Relaxed structures from a DFT study of the I2 stacking fault on (0001) in a random wurtzite Zn0.917Mg0.083O alloy

They can include metastable forms and reference structures, such as a clean host or a free molecule. Learned potentials proposed many of the starting structures, and made any amorphous part.

The alloy (Mg6O72Zn66), relaxed in r2SCAN:
144
Lattice="9.7113 -5.6068 0 0 11.2136 0 -1.6185 -0.9345 15.6471" pbc="T T T"
Zn 4.859 -2.8 0.324
Zn 8.097 -2.805 0.322
Zn -0.004 -0.008 0.314
Mg 3.226 -0.006 0.322
Zn 6.476 -0.009 0.333
Zn 1.623 2.807 0.316
Zn 4.849 2.811 0.32
Zn 8.093 2.796 0.324
Zn 0 5.613 0.324
Zn 3.236 5.614 0.323
Zn 6.472 5.607 0.324
Zn 1.604 8.408 0.319
O 4.854 -2.799 2.309
O 8.096 -2.804 2.303
O 0 -0.002 2.299
O 3.247 0.008 2.29
O 6.462 0.007 2.32
O 1.622 2.802 2.301
O 4.853 2.796 2.304
O 8.092 2.803 2.304
O 0.004 5.608 2.303
O 3.238 5.614 2.305
O 6.472 5.61 2.306
O 1.617 8.413 2.3
Zn 8.095 -4.674 2.931
Zn 3.23 -1.857 2.935
Zn 6.48 -1.871 2.935
Zn 1.622 0.926 2.928
Mg 4.846 0.94 2.948
Zn 8.097 0.931 2.934
Zn 0.005 3.737 2.932
Zn 3.241 3.745 2.926
Zn 6.467 3.74 2.928
Zn 1.62 6.547 2.937
Zn 4.856 6.547 2.943
Zn -0.002 9.344 2.935
O 8.096 -4.676 4.907
O 3.238 -1.863 4.912
O 6.476 -1.859 4.913
O 1.62 0.935 4.905
O 4.867 0.929 4.907
O 8.088 0.93 4.912
O -0.003 3.74 4.909
O 3.236 3.735 4.905
O 6.476 3.73 4.908
O 1.62 6.546 4.912
O 4.857 6.538 4.922
O 0.006 9.344 4.911
Zn 4.861 -2.799 5.537
Zn 8.088 -2.808 5.534
Zn 0.005 0 5.538
Zn 3.243 0.012 5.541
Mg 6.477 0.002 5.542
Zn 1.615 2.804 5.534
Zn 4.851 2.796 5.54
Zn 8.101 2.799 5.535
Zn 0 5.613 5.537
Zn 3.231 5.6 5.542
Zn 6.483 5.596 5.54
Zn 1.625 8.413 5.552
O 4.859 -2.808 7.515
O 8.089 -2.805 7.512
O 0.003 -0.001 7.513
O 3.242 0.006 7.516
O 6.478 0.004 7.507
O 1.616 2.801 7.511
O 4.856 2.805 7.515
O 8.095 2.798 7.515
O -0.006 5.604 7.516
O 3.243 5.607 7.517
O 6.47 5.609 7.515
O 1.623 8.408 7.53
Zn 8.093 -4.677 8.139
Zn 3.252 -1.86 8.145
Zn 6.472 -1.86 8.144
Zn 1.62 0.934 8.146
Zn -0.004 3.733 8.14
Zn 3.231 3.737 8.14
Zn 6.48 3.74 8.138
Zn 1.617 6.525 8.144
Mg 4.857 6.542 8.131
Zn -0.004 9.346 8.147
Zn 4.864 0.937 8.151
Zn 8.09 0.932 8.163
O 8.088 -4.671 10.117
O 3.234 -1.873 10.122
O 6.475 -1.87 10.12
O 1.619 0.93 10.121
O 4.857 0.935 10.124
O 8.095 0.935 10.139
O 0.001 3.733 10.117
O 3.237 3.735 10.118
O 6.469 3.743 10.116
O 1.622 6.547 10.122
O 4.853 6.543 10.1
O 0.006 9.343 10.122
Zn 4.855 -2.805 10.748
Zn -0.008 0 10.746
Zn 1.621 2.799 10.748
Zn 8.089 2.821 10.748
Zn 0.015 5.597 10.75
Zn 3.24 5.605 10.746
Zn 6.464 5.614 10.75
Mg 1.619 8.411 10.738
Zn 8.093 -2.804 10.75
Zn 3.241 -0.005 10.75
Zn 6.469 -0.005 10.757
Zn 4.855 2.804 10.751
O 4.853 -2.806 12.725
O 8.093 -2.8 12.727
O 0 0.001 12.724
O 3.233 -0.006 12.727
O 6.476 0.001 12.731
O 1.621 2.804 12.724
O 4.856 2.799 12.727
O 8.09 2.798 12.725
O -0.003 5.611 12.727
O 3.239 5.607 12.723
O 6.474 5.609 12.725
O 1.617 8.411 12.707
Mg 8.091 0.934 13.34
Zn 8.094 -4.67 13.355
Zn 3.233 -1.878 13.366
Zn 6.467 -1.868 13.355
Zn 1.618 0.939 13.359
Zn 4.851 0.925 13.358
Zn 0.006 3.743 13.353
Zn 3.24 3.738 13.355
Zn 6.477 3.741 13.352
Zn 1.62 6.544 13.355
Zn 4.856 6.54 13.359
Zn -0.005 9.342 13.353
O 8.095 -4.675 15.336
O 3.228 -1.864 15.345
O 6.475 -1.87 15.339
O 1.618 0.923 15.34
O 4.85 0.93 15.342
O 8.088 0.933 15.313
O 0 3.742 15.336
O 3.234 3.742 15.336
O 6.468 3.734 15.336
O 1.617 6.548 15.337
O 4.856 6.542 15.34
O 0.001 9.344 15.334

The alloy (Mg6O72Zn66), relaxed in r2SCAN:
144
Lattice="9.7113 -5.6068 0 0 11.2136 0 0 1.8689 15.6472" pbc="T T T"
Zn 8.09 -2.8 0.324
Zn 3.228 0.001 0.318
Zn 6.478 0.004 0.322
Zn 1.613 2.798 0.314
Mg 4.846 2.797 0.321
Zn 8.101 2.791 0.334
Zn 0.003 5.611 0.323
Zn 3.242 5.61 0.316
Zn 6.468 5.613 0.321
Zn 9.706 5.603 0.323
Zn 1.613 8.406 0.325
Zn 4.853 8.417 0.325
O 8.09 -2.8 2.306
O 3.236 0.003 2.301
O 6.472 0.004 2.308
O 1.618 2.801 2.299
O 4.866 2.811 2.289
O 8.082 2.81 2.319
O 0.003 5.607 2.302
O 3.24 5.605 2.301
O 6.472 5.599 2.305
O 9.709 5.607 2.304
O 1.622 8.409 2.303
O 4.856 8.416 2.306
Zn 6.474 -1.863 2.943
Zn 1.617 0.934 2.934
Zn 4.849 0.947 2.935
Zn 8.098 0.931 2.936
Zn 0.002 3.737 2.93
Zn 3.241 3.729 2.928
Mg 6.465 3.743 2.947
Zn 1.624 6.539 2.934
Zn 4.86 6.547 2.927
Zn 8.086 6.544 2.929
Zn 0.005 9.342 2.934
Zn 3.238 9.35 2.936
O 6.476 -1.872 4.922
O 1.625 0.934 4.911
O 4.857 0.94 4.912
O 8.095 0.945 4.914
O 0.003 3.734 4.906
O 3.239 3.739 4.904
O 6.487 3.733 4.907
O 9.706 3.734 4.912
O 1.616 6.544 4.91
O 4.855 6.539 4.906
O 8.094 6.534 4.908
O 3.238 9.349 4.912
Zn 8.102 -2.813 5.54
Zn 6.48 0.005 5.537
Zn 9.706 -0.005 5.534
Zn 1.624 2.803 5.537
Zn 4.862 2.816 5.541
Mg 8.096 2.806 5.543
Zn 3.234 5.607 5.535
Zn 6.47 5.6 5.54
Zn 1.618 8.417 5.537
Zn 4.849 8.404 5.542
Zn 0.009 11.21 5.535
Zn 3.244 0.003 5.551
O 8.088 -2.801 7.515
O 3.242 -0.002 7.53
O 6.478 -0.004 7.515
O 9.707 -0.002 7.512
O 1.621 2.803 7.513
O 4.861 2.81 7.516
O 8.097 2.808 7.508
O 3.235 5.604 7.511
O 6.475 5.609 7.515
O 1.613 8.408 7.516
O 4.862 8.411 7.517
O 0.002 11.208 7.514
Mg 6.475 -1.868 8.131
Zn 1.614 0.935 8.146
Zn 4.87 0.944 8.144
Zn 8.09 0.944 8.144
Zn 0 3.733 8.138
Zn 3.239 3.737 8.147
Zn 1.615 6.536 8.141
Zn 4.85 6.54 8.14
Zn 8.099 6.544 8.138
Zn 3.236 9.328 8.144
Zn 6.483 3.741 8.151
Zn 9.709 3.735 8.163
O 6.471 -1.867 10.1
O 9.705 -1.868 10.116
O 1.623 0.932 10.122
O 4.852 0.931 10.122
O 8.094 0.934 10.12
O 3.237 3.733 10.121
O 6.476 3.739 10.124
O 1.621 6.535 10.117
O 4.856 6.538 10.118
O 8.088 6.546 10.117
O 0.004 9.346 10.14
O 3.24 9.35 10.121
Mg 3.237 0 10.736
Zn 6.474 -0.001 10.747
Zn 1.609 2.803 10.743
Zn 4.861 2.8 10.75
Zn 0 5.606 10.75
Zn 3.24 5.602 10.75
Zn 4.858 8.408 10.745
Zn 8.082 -2.797 10.75
Zn 8.089 2.799 10.757
Zn 6.474 5.607 10.754
Zn 9.708 5.624 10.751
Zn 1.634 8.4 10.75
O 8.089 -2.803 12.725
O 3.234 0 12.705
O 6.469 0 12.724
O 1.613 2.803 12.721
O 4.854 2.802 12.727
O 8.098 2.804 12.731
O 0 5.609 12.726
O 3.241 5.605 12.725
O 6.475 5.604 12.729
O 9.71 5.602 12.728
O 1.616 8.413 12.728
O 4.857 8.411 12.722
Mg 0.001 9.344 13.343
Zn 6.472 -1.868 13.358
Zn 9.708 -1.867 13.355
Zn 1.618 0.934 13.353
Zn 4.845 0.93 13.359
Zn 8.086 0.934 13.354
Zn 3.229 3.733 13.354
Zn 6.477 3.729 13.362
Zn 1.625 6.543 13.352
Zn 4.859 6.546 13.36
Zn 8.096 6.543 13.358
Zn 3.238 9.347 13.353
O 6.471 -1.865 15.338
O 9.704 -1.872 15.336
O 1.614 0.932 15.335
O 4.854 0.939 15.338
O 8.094 0.936 15.338
O 3.237 3.739 15.334
O 6.467 3.744 15.345
O 1.62 6.541 15.336
O 4.855 6.53 15.34
O 8.087 6.535 15.342
O 0.001 9.344 15.317
O 3.237 9.348 15.336

The alloy (Mg6O72Zn66), relaxed in r2SCAN:
144
Lattice="9.7113 -5.6068 0 0 11.2136 0 1.6185 -0.9345 15.6472" pbc="T T T"
Zn 9.709 -5.605 0.324
Zn 8.098 -2.798 0.323
Zn 3.231 -0.008 0.316
Mg 6.462 -0.006 0.321
Zn 9.713 -0.002 0.334
Zn 1.622 2.802 0.321
Zn 4.862 2.805 0.316
Zn 8.091 2.808 0.321
Zn 3.238 5.607 0.322
Zn 6.475 5.612 0.324
Zn 1.606 8.403 0.325
Zn 4.846 8.411 0.318
O 9.708 -5.603 2.305
O 4.855 -2.8 2.302
O 8.091 -2.799 2.308
O 3.236 -0.002 2.3
O 6.484 0.008 2.289
O 9.699 0.009 2.319
O 1.621 2.803 2.302
O 4.859 2.801 2.301
O 8.091 2.795 2.304
O 3.241 5.607 2.303
O 6.476 5.613 2.305
O 1.615 8.41 2.305
Zn 8.092 -4.666 2.943
Zn 6.468 -1.857 2.935
Zn 9.717 -1.87 2.934
Zn 1.62 0.933 2.931
Zn 4.859 0.926 2.928
Mg 8.082 0.94 2.948
Zn 3.242 3.736 2.932
Zn 6.478 3.744 2.926
Zn 9.704 3.742 2.93
Zn 1.624 6.538 2.934
Zn 4.857 6.547 2.936
Zn 3.235 9.343 2.934
O 3.243 -1.87 4.911
O 6.476 -1.863 4.912
O 9.714 -1.858 4.913
O 1.622 0.931 4.907
O 4.858 0.935 4.905
O 8.105 0.929 4.908
O 3.235 3.74 4.909
O 6.474 3.735 4.905
O 9.713 3.731 4.909
O 1.614 6.537 4.911
O 4.857 6.545 4.912
O 8.095 6.538 4.922
Zn 8.099 -2.799 5.537
Zn 3.242 0 5.537
Zn 6.48 0.012 5.542
Mg 9.714 0.002 5.543
Zn 1.614 2.799 5.533
Zn 4.852 2.804 5.534
Zn 8.088 2.796 5.541
Zn 3.237 5.613 5.537
Zn 6.468 5.6 5.542
Zn 9.72 5.597 5.54
Zn 1.627 8.406 5.535
Zn 4.862 -2.801 5.552
O 9.707 -5.604 7.516
O 4.86 -2.806 7.53
O 8.097 -2.808 7.515
O 3.24 -0.001 7.513
O 6.479 0.006 7.517
O 9.715 0.004 7.507
O 1.614 2.802 7.512
O 4.853 2.801 7.51
O 8.094 2.805 7.516
O 3.231 5.604 7.515
O 6.481 5.607 7.517
O 1.62 8.405 7.514
Mg 8.093 -4.671 8.132
Zn 6.489 -1.86 8.144
Zn 9.709 -1.859 8.144
Zn 1.619 0.93 8.138
Zn 4.857 0.934 8.147
Zn 3.234 3.733 8.14
Zn 6.468 3.737 8.14
Zn 9.718 3.741 8.138
Zn 4.854 6.524 8.143
Zn 3.232 9.346 8.146
Zn 8.102 0.937 8.151
Zn 1.616 6.539 8.164
O 8.089 -4.669 10.1
O 3.241 -1.87 10.122
O 6.471 -1.873 10.122
O 9.712 -1.87 10.12
O 1.614 0.936 10.117
O 4.856 0.93 10.122
O 8.095 0.935 10.124
O 3.239 3.732 10.117
O 6.474 3.736 10.118
O 9.708 3.744 10.117
O 1.621 6.542 10.139
O 4.858 6.545 10.121
Zn 9.701 -5.599 10.75
Zn 3.229 -0.001 10.745
Zn 6.48 -0.005 10.748
Zn 4.858 2.799 10.75
Zn 8.093 2.805 10.75
Zn 6.477 5.605 10.746
Mg 4.855 8.409 10.734
Zn 8.093 -2.804 10.75
Zn 9.707 -0.005 10.76
Zn 1.619 2.803 10.75
Zn 3.251 5.596 10.751
Zn 1.615 8.427 10.751
O 9.71 -5.602 12.724
O 8.089 -2.802 12.727
O 3.236 0 12.723
O 6.472 -0.004 12.725
O 9.714 0 12.733
O 1.62 2.806 12.726
O 4.859 2.803 12.726
O 8.095 2.804 12.725
O 3.232 5.608 12.728
O 6.476 5.608 12.724
O 1.617 8.404 12.728
O 4.848 8.406 12.703
Mg 1.617 6.539 13.346
Zn 8.092 -4.67 13.359
Zn 6.457 -1.879 13.357
Zn 9.71 -1.871 13.362
Zn 1.62 0.937 13.357
Zn 4.856 0.933 13.355
Zn 8.09 0.933 13.357
Zn 3.243 3.74 13.355
Zn 6.477 3.739 13.356
Zn 9.716 3.744 13.352
Zn 4.855 6.541 13.353
Zn 3.236 9.344 13.353
O 8.092 -4.667 15.34
O 6.473 -1.869 15.335
O 9.703 -1.862 15.345
O 1.619 0.935 15.338
O 4.858 0.932 15.336
O 8.093 0.923 15.34
O 3.237 3.738 15.339
O 6.476 3.741 15.337
O 9.709 3.741 15.335
O 1.613 6.537 15.32
O 4.849 6.54 15.335
O 3.231 9.34 15.335

The alloy (Mg6O72Zn66), relaxed in r2SCAN:
144
Lattice="9.7113 -5.6068 0 0 11.2136 0 0 -1.8689 15.6473" pbc="T T T"
Zn 8.09 -4.674 0.318
Zn 3.242 -1.873 0.311
Zn 6.468 -1.876 0.317
Zn 9.703 -1.864 0.314
Zn 1.612 0.942 0.308
Mg 4.846 0.941 0.293
Zn 8.103 0.948 0.316
Zn 3.226 3.74 0.309
Zn 6.48 3.736 0.311
Zn 1.612 6.547 0.316
Zn 4.854 6.536 0.318
Zn 0.005 9.341 0.315
O 8.09 -4.677 2.299
O 3.242 -1.866 2.295
O 6.473 -1.857 2.3
O 9.705 -1.866 2.295
O 1.617 0.937 2.291
O 4.864 0.93 2.265
O 8.084 0.929 2.297
O 3.234 3.739 2.293
O 6.475 3.734 2.296
O 1.621 6.544 2.295
O 4.858 6.538 2.299
O 0.005 9.342 2.295
Zn 4.861 -2.806 2.927
Zn 8.085 -2.809 2.928
Zn 0.003 -0.002 2.925
Zn 3.244 0.011 2.918
Mg 6.464 0.008 2.932
Zn 1.613 2.807 2.926
Zn 4.85 2.792 2.918
Zn 8.098 2.799 2.924
Zn 0.002 5.615 2.927
Zn 3.238 5.606 2.93
Zn 6.474 5.599 2.938
Zn 1.626 8.413 2.931
O 4.859 -2.799 4.912
O 8.093 -2.789 4.912
O 0.004 -0.004 4.906
O 3.241 0.002 4.9
O 6.49 -0.008 4.898
O 9.702 -0.006 4.91
O 1.615 2.805 4.908
O 4.855 2.797 4.902
O 8.096 2.795 4.908
O 3.238 5.609 4.911
O 6.476 5.603 4.921
O 1.626 8.409 4.912
Zn 6.481 -3.734 5.538
Zn 9.704 -3.742 5.531
Zn 1.626 -0.934 5.535
Zn 4.863 -0.923 5.538
Zn 3.232 1.87 5.535
Zn 6.47 1.859 5.537
Zn 1.616 4.679 5.535
Zn 4.849 4.663 5.538
Zn 8.103 4.661 5.539
Zn 0.01 7.47 5.536
Mg 8.094 -0.931 5.557
Zn 3.245 7.477 5.551
O 6.478 -3.742 7.516
O 9.706 -3.739 7.51
O 1.623 -0.935 7.511
O 4.861 -0.928 7.513
O 8.095 -0.93 7.518
O 3.234 1.865 7.511
O 6.475 1.869 7.513
O 1.612 4.67 7.514
O 4.862 4.671 7.514
O 8.088 4.674 7.514
O 0.003 7.47 7.515
O 3.243 7.473 7.53
Zn 4.87 -2.793 8.146
Zn 8.09 -2.796 8.147
Zn 0.001 -0.005 8.136
Zn 3.24 -0.002 8.147
Zn 1.614 2.798 8.139
Zn 4.85 2.802 8.138
Zn 8.099 2.805 8.137
Zn 3.236 5.59 8.142
Mg 6.474 5.607 8.129
Zn 1.615 8.412 8.145
Zn 6.479 0.003 8.156
Zn -0.001 5.605 8.166
O 9.706 -5.605 10.114
O 4.852 -2.805 10.124
O 8.093 -2.804 10.122
O 3.239 -0.005 10.123
O 6.473 0 10.129
O 1.619 2.798 10.115
O 4.856 2.801 10.115
O 8.089 2.808 10.115
O 0.004 5.609 10.141
O 3.241 5.611 10.12
O 6.47 5.609 10.098
O 1.624 8.409 10.121
Zn 6.473 -3.741 10.747
Zn 1.609 -0.934 10.742
Zn 0 1.868 10.75
Zn 3.239 1.865 10.746
Zn 1.635 4.662 10.749
Zn 4.859 4.67 10.745
Zn 8.082 4.68 10.747
Mg 3.237 7.475 10.736
Zn 4.86 -0.939 10.759
Zn 8.089 -0.939 10.758
Zn 6.475 1.871 10.751
Zn 9.709 1.888 10.75
O 6.47 -3.742 12.723
O 9.709 -3.733 12.726
O 1.613 -0.932 12.721
O 4.851 -0.938 12.74
O 8.099 -0.932 12.731
O 3.238 1.872 12.721
O 6.478 1.87 12.727
O 1.616 4.676 12.726
O 4.858 4.67 12.722
O 8.091 4.676 12.721
O 0.001 7.473 12.728
O 3.232 7.472 12.705
Mg 0.002 5.609 13.341
Zn 9.708 -5.602 13.354
Zn 4.845 -2.819 13.36
Zn 8.083 -2.802 13.354
Zn 3.226 0.006 13.352
Zn 6.479 -0.002 13.356
Zn 1.622 2.808 13.35
Zn 4.858 2.802 13.356
Zn 8.1 2.81 13.352
Zn 3.239 5.605 13.352
Zn 6.473 5.605 13.357
Zn 1.621 8.412 13.352
O 9.703 -5.603 15.33
O 4.855 -2.797 15.333
O 8.085 -2.798 15.331
O 3.233 0.003 15.327
O 6.47 -0.003 15.333
O 1.611 2.808 15.328
O 4.854 2.8 15.332
O 8.097 2.804 15.33
O 0.003 5.611 15.309
O 3.238 5.604 15.329
O 6.471 5.603 15.332
O 1.622 8.412 15.329

The alloy (Mg6O72Zn66), relaxed in r2SCAN:
144
Lattice="9.7113 -5.6068 0 0 11.2136 0 1.6185 0.9345 15.6468" pbc="T T T"
Zn 6.47 -1.874 0.315
Zn 9.706 -1.868 0.314
Zn 1.618 0.94 0.31
Mg 4.857 0.935 0.299
Zn 8.1 0.939 0.316
Zn 3.227 3.738 0.308
Zn 6.474 3.74 0.308
Zn 9.72 3.736 0.319
Zn 1.609 6.546 0.318
Zn 4.851 6.539 0.314
Zn 8.093 6.539 0.319
Zn 3.242 9.34 0.311
O 6.476 -1.869 2.298
O 9.708 -1.873 2.296
O 1.623 0.933 2.294
O 4.859 0.937 2.273
O 8.092 0.946 2.298
O 3.233 3.741 2.292
O 6.476 3.737 2.291
O 9.702 3.731 2.297
O 1.612 6.545 2.297
O 4.85 6.545 2.295
O 8.093 6.539 2.3
O 3.24 9.349 2.294
Zn 8.091 -2.807 2.938
Zn 3.249 0.006 2.93
Zn 6.474 0.003 2.926
Zn 9.702 -0.006 2.928
Zn 1.618 2.802 2.925
Zn 4.853 2.804 2.919
Mg 8.083 2.809 2.927
Zn 3.231 5.609 2.927
Zn 6.466 5.605 2.92
Zn 9.718 5.602 2.923
Zn 1.622 8.42 2.928
Zn 4.856 8.413 2.931
O 8.094 -2.806 4.922
O 3.245 -0.001 4.91
O 6.476 0.005 4.91
O 9.711 0.015 4.912
O 1.621 2.8 4.906
O 4.858 2.804 4.902
O 8.108 2.796 4.895
O 3.233 5.609 4.908
O 6.472 5.602 4.905
O 9.714 5.598 4.907
O 1.609 8.405 4.911
O 4.856 8.414 4.912
Zn 9.72 -3.75 5.539
Zn 8.098 -0.929 5.537
Zn 3.242 1.869 5.537
Zn 6.483 1.882 5.536
Zn 1.61 4.668 5.531
Zn 4.85 4.672 5.534
Zn 8.088 4.662 5.536
Zn 3.234 7.482 5.535
Zn 6.467 7.467 5.54
Zn 1.629 10.274 5.535
Zn 4.863 -0.932 5.551
Mg 9.712 1.872 5.556
O 9.707 -3.736 7.514
O 4.862 -0.936 7.53
O 8.096 -0.938 7.516
O 3.241 1.869 7.512
O 6.48 1.876 7.512
O 9.714 1.874 7.517
O 1.613 4.671 7.51
O 4.853 4.669 7.511
O 8.094 4.673 7.513
O 3.23 7.473 7.514
O 6.48 7.475 7.516
O 1.621 10.274 7.514
Mg 8.093 -2.803 8.13
Zn 3.234 0.002 8.146
Zn 6.489 0.011 8.145
Zn 9.708 0.008 8.147
Zn 1.619 2.799 8.136
Zn 4.859 2.802 8.147
Zn 3.233 5.602 8.139
Zn 6.469 5.605 8.137
Zn 9.717 5.609 8.136
Zn 4.854 8.394 8.142
Zn 8.098 2.807 8.156
Zn 1.618 8.409 8.166
O 8.089 -2.801 10.098
O 3.243 -0.001 10.121
O 6.471 -0.002 10.123
O 9.712 -0.001 10.122
O 1.614 2.805 10.115
O 4.858 2.798 10.122
O 8.092 2.804 10.128
O 3.238 5.601 10.115
O 6.475 5.604 10.115
O 9.708 5.612 10.115
O 1.622 8.412 10.141
O 4.859 8.415 10.12
Zn 9.701 -3.73 10.747
Mg 4.856 -0.935 10.736
Zn 8.092 -0.937 10.747
Zn 3.229 1.869 10.743
Zn 1.619 4.671 10.75
Zn 4.858 4.668 10.746
Zn 3.253 7.465 10.749
Zn 6.477 7.473 10.744
Zn 6.479 1.864 10.759
Zn 9.708 1.865 10.757
Zn 8.094 4.675 10.751
Zn 1.616 10.298 10.75
O 9.711 -3.734 12.722
O 4.852 -0.938 12.704
O 8.089 -0.939 12.723
O 3.234 1.871 12.721
O 6.472 1.865 12.739
O 9.718 1.871 12.731
O 1.617 4.676 12.725
O 4.857 4.674 12.722
O 8.097 4.674 12.726
O 3.233 7.479 12.726
O 6.476 7.475 12.721
O 1.62 10.276 12.727
Mg 1.62 8.412 13.342
Zn 8.092 -2.806 13.357
Zn 3.239 0.002 13.351
Zn 6.464 -0.016 13.36
Zn 9.703 0.001 13.352
Zn 1.617 2.807 13.354
Zn 4.847 2.808 13.356
Zn 8.098 2.802 13.356
Zn 3.241 5.611 13.351
Zn 6.477 5.606 13.352
Zn 9.72 5.613 13.352
Zn 4.857 8.409 13.351
O 8.091 -2.808 15.332
O 3.242 0.002 15.328
O 6.475 0.004 15.334
O 9.706 0.001 15.33
O 1.616 2.804 15.33
O 4.86 2.802 15.331
O 8.09 2.802 15.332
O 3.23 5.61 15.329
O 6.47 5.606 15.328
O 9.716 5.607 15.33
O 1.619 8.414 15.311
O 4.852 8.408 15.328

The alloy (Mg6O72Zn66), relaxed in r2SCAN:
144
Lattice="9.7113 -5.6068 0 0 11.2136 0 -1.6185 0.9345 15.6472" pbc="T T T"
Zn 8.095 -4.674 0.316
Zn 6.469 -1.876 0.313
Zn 1.618 0.939 0.31
Mg 4.856 0.925 0.299
Zn 8.097 0.945 0.313
Zn -0.007 3.741 0.31
Zn 3.224 3.738 0.31
Zn 6.485 3.737 0.313
Zn 1.609 6.545 0.316
Zn 4.854 6.535 0.317
Zn 0.005 9.34 0.314
Zn 3.241 9.336 0.315
O 8.096 -4.672 2.296
O 3.24 -1.869 2.299
O 6.47 -1.869 2.297
O 1.623 0.937 2.293
O 8.086 0.939 2.294
O 4.854 0.952 2.273
O -0.005 3.743 2.292
O 3.24 3.737 2.293
O 6.464 3.732 2.296
O 1.613 6.546 2.296
O 4.855 6.54 2.299
O 0.002 9.348 2.294
Zn 8.09 -2.802 2.925
Zn 0.007 0.003 2.929
Zn 3.25 0.005 2.925
Zn 6.459 0.001 2.925
Zn 1.615 2.811 2.919
Mg 4.847 2.807 2.932
Zn 8.095 2.813 2.927
Zn -0.008 5.611 2.927
Zn 3.228 5.606 2.92
Zn 6.479 5.602 2.923
Zn 1.62 8.415 2.932
Zn 4.855 8.406 2.938
O 8.095 -2.806 4.906
O 0.007 -0.001 4.911
O 3.241 0.006 4.908
O 6.473 0.017 4.909
O 1.621 2.805 4.903
O 4.871 2.796 4.898
O 8.083 2.799 4.91
O -0.005 5.61 4.908
O 3.235 5.603 4.905
O 6.477 5.599 4.908
O 1.619 8.414 4.912
O 4.857 8.407 4.922
Zn 1.628 -0.93 5.55
Zn 4.862 -0.929 5.537
Zn 8.083 -0.937 5.53
Zn 0.005 1.87 5.536
Zn 3.244 1.882 5.538
Zn 1.613 4.673 5.535
Zn 4.851 4.662 5.537
Zn 8.103 4.667 5.535
Zn -0.003 7.484 5.535
Zn 3.231 7.468 5.541
Zn 6.483 7.464 5.539
Mg 6.476 1.873 5.557
O 6.469 -3.736 7.515
O 1.625 -0.936 7.529
O 4.859 -0.938 7.516
O 8.087 -0.935 7.509
O 0.003 1.869 7.512
O 3.242 1.876 7.513
O 6.476 1.874 7.518
O 1.615 4.669 7.511
O 4.856 4.673 7.513
O 8.095 4.667 7.515
O -0.007 7.474 7.514
O 3.243 7.476 7.516
Mg 4.856 -2.803 8.13
Zn 8.093 -2.808 8.136
Zn -0.003 0.002 8.145
Zn 3.251 0.011 8.145
Zn 6.471 0.008 8.147
Zn 1.621 2.802 8.147
Zn -0.005 5.602 8.139
Zn 3.231 5.605 8.138
Zn 6.48 5.609 8.137
Zn 1.617 8.394 8.141
Zn 4.86 2.807 8.156
Zn 8.092 2.803 8.166
O 4.852 -2.802 10.098
O 8.089 -2.802 10.114
O 0.006 -0.001 10.121
O 3.233 -0.002 10.124
O 6.475 -0.001 10.122
O 1.621 2.798 10.123
O 4.855 2.803 10.128
O 8.097 2.805 10.141
O 0.001 5.601 10.115
O 3.238 5.604 10.116
O 6.471 5.611 10.115
O 1.622 8.414 10.119
Zn 6.464 -3.73 10.747
Zn 4.855 -0.938 10.747
Zn 8.093 -0.935 10.75
Zn -0.008 1.869 10.743
Zn 1.621 4.668 10.747
Zn 0.016 7.465 10.749
Zn 3.24 7.473 10.745
Mg 1.618 10.278 10.735
Zn 3.241 1.863 10.759
Zn 6.47 1.865 10.757
Zn 4.856 4.675 10.751
Zn 8.091 4.691 10.75
O 6.474 -3.734 12.721
O 4.852 -0.94 12.723
O 8.091 -0.931 12.725
O -0.003 1.87 12.722
O 3.234 1.863 12.739
O 6.48 1.871 12.731
O 1.621 4.673 12.723
O 4.86 4.673 12.726
O 8.095 4.669 12.727
O -0.003 7.479 12.726
O 3.239 7.473 12.722
O 1.613 10.273 12.704
Mg 8.095 2.804 13.341
Zn 0.005 5.61 13.349
Zn 8.092 -2.8 13.353
Zn 0.003 0.001 13.353
Zn 3.226 -0.018 13.358
Zn 6.465 0.001 13.352
Zn 1.61 2.807 13.358
Zn 4.86 2.801 13.356
Zn 3.24 5.605 13.357
Zn 6.482 5.612 13.35
Zn 1.621 8.407 13.353
Zn 4.855 8.407 13.357
O 8.091 -2.802 15.329
O 0.005 0 15.33
O 3.235 -0.003 15.331
O 6.467 0.003 15.33
O 1.624 2.8 15.332
O 4.849 2.8 15.332
O 8.093 2.806 15.31
O -0.006 5.611 15.327
O 3.237 5.602 15.332
O 6.48 5.607 15.328
O 1.618 8.404 15.33
O 4.855 8.404 15.332
